Relaxed crystal structures

CsAs2Te4 (P1), relaxed in r2SCAN+rVV10:
{"group": "P1", "cell": {"a": 7.215, "b": 7.594, "c": 10.135, "alpha": 76.72, "beta": 78.34, "gamma": 80.34}, "sites": [["Cs", "1a", 0, 0, 0], ["Cs", "1a", 0.2724, 0.3066, 0.6062], ["As", "1a", 0.0753, 0.9444, 0.48], ["As", "1a", 0.5263, 0.4588, 0.2513], ["As", "1a", 0.6717, 0.5889, 0.8827], ["As", "1a", 0.6965, 0.6517, 0.483], ["Te", "1a", 0.0205, 0.516, 0.9611], ["Te", "1a", 0.0479, 0.6877, 0.3471], ["Te", "1a", 0.2454, 0.7773, 0.6867], ["Te", "1a", 0.5036, 0.3162, 0.0398], ["Te", "1a", 0.5193, 0.7933, 0.1253], ["Te", "1a", 0.7089, 0.9309, 0.5916], ["Te", "1a", 0.7384, 0.3689, 0.692], ["Te", "1a", 0.894, 0.3449, 0.2434]]}

CsAs2Te4 (P-1), relaxed in r2SCAN+rVV10:
{"group": "P-1", "cell": {"a": 7.421, "b": 7.76, "c": 10.193, "alpha": 77.26, "beta": 78.83, "gamma": 64.77}, "sites": [["Cs", "2i", 0.7632, 0.7213, 0.6375], ["As", "2i", 0.9106, 0.2258, 0.8727], ["As", "2i", 0.3955, 0.4508, 0.709], ["Te", "2i", 0.2903, 0.1579, 0.7441], ["Te", "2i", 0.7441, 0.2575, 0.5848], ["Te", "2i", 1.0036, 0.8652, 0.8675], ["Te", "2i", 0.4549, 0.3523, 0.9777]]}

Tl2SnTeSe4 (I4/mcm), relaxed in r2SCAN+rVV10:
{"group": "I4/mcm", "cell": {"a": 7.949, "c": 14.505}, "sites": [["Tl", "4a", 0, 0, 0.25], ["Tl", "4c", 0, 0, 0], ["Sn", "4b", 0, 0.5, 0.25], ["Te", "4d", 0, 0.5, 0], ["Se", "16l", 0.1774, 0.6774, 0.1381]]}
